Relaxed structures: Fm-3m LiBr(100) on Pna21 CdP2(100)

2 cells of LiBr(100) on 1 of CdP2(100), with [010] along [001]; the film is strained by −0.7% and −5.0% in the plane and +2.3% along its normal. The learned potential PET-MAD placed the film on the substrate, for up to three pairs of terminations. DFT then relaxed up to 6 Å on each side of the interface, with the rest of the substrate held and the rest of the film rigid, and the same atoms of each slab alone.

The interface (14 Br, 8 Cd, 14 Li and 16 P atoms), relaxed in r2SCAN+rVV10:
52
Lattice="5.1701 0 0 0 5.4024 0 0 0 50.4" pbc="T T F"
P 4.522 2.498 6.741
Cd 2.795 0.645 7.026
P 3.411 3.843 8.033
P 0.71 1.497 8.185
P 1.788 3.017 9.291
Cd 0.014 4.845 9.632
Cd 2.588 2.16 11.525
P 4.375 0.318 11.86
P 3.357 4.176 12.984
P 0.772 1.226 13.108
P 1.79 5.085 14.232
Cd 0.003 3.242 14.567
Cd 2.588 0.541 16.485
P 4.375 2.384 16.82
P 3.357 3.927 17.943
P 0.772 1.475 18.068
P 1.79 3.019 19.191
Cd 0.003 4.861 19.526
Cd 2.57 2.151 21.446
P 4.345 0.305 21.77
P 3.286 4.192 22.906
P 0.769 1.181 23.027
Cd 0.159 3.345 24.193
P 1.886 5.214 24.266
Li 1.709 5.072 26.926
Br 1.611 2.313 27.053
Br 4.271 4.931 27.07
Li 4.186 2.191 27.379
Li 4.232 4.941 29.837
Br 4.21 2.249 29.922
Li 1.621 2.286 29.872
Br 1.644 4.973 29.879
Br 1.625 2.252 32.669
Li 4.21 2.252 32.669
Li 1.625 4.953 32.669
Br 4.21 4.953 32.669
Li 1.625 2.252 35.453
Br 4.21 2.252 35.453
Br 1.625 4.953 35.453
Li 4.21 4.953 35.453
Br 1.625 2.252 38.237
Li 4.21 2.252 38.237
Li 1.625 4.953 38.237
Br 4.21 4.953 38.237
Br 4.208 2.251 40.967
Br 1.623 4.952 40.967
Li 1.623 2.257 41.082
Li 4.208 4.959 41.082
Li 4.213 2.254 43.552
Li 1.627 4.955 43.552
Br 1.629 2.249 43.812
Br 4.214 4.95 43.812

The strained slab of Fm-3m LiBr(100) alone (14 Br and 14 Li atoms), relaxed in r2SCAN+rVV10:
28
Lattice="5.1701 0 0 0 5.4024 0 0 0 30.24" pbc="T T F"
Br 1.587 2.236 6.761
Br 4.172 4.937 6.761
Li 4.17 2.239 7.022
Li 1.585 4.94 7.022
Li 1.586 2.24 9.492
Li 4.171 4.941 9.492
Br 4.172 2.238 9.607
Br 1.587 4.939 9.607
Br 1.585 2.239 12.336
Li 4.17 2.239 12.336
Li 1.585 4.94 12.336
Br 4.17 4.94 12.336
Li 1.585 2.239 15.12
Br 4.17 2.239 15.12
Br 1.585 4.94 15.12
Li 4.17 4.94 15.12
Br 1.585 2.239 17.904
Li 4.17 2.239 17.904
Li 1.585 4.94 17.904
Br 4.17 4.94 17.904
Br 4.168 2.238 20.634
Br 1.583 4.939 20.634
Li 1.583 2.244 20.749
Li 4.168 4.945 20.749
Li 4.173 2.241 23.219
Li 1.588 4.942 23.219
Br 1.59 2.236 23.479
Br 4.175 4.937 23.479
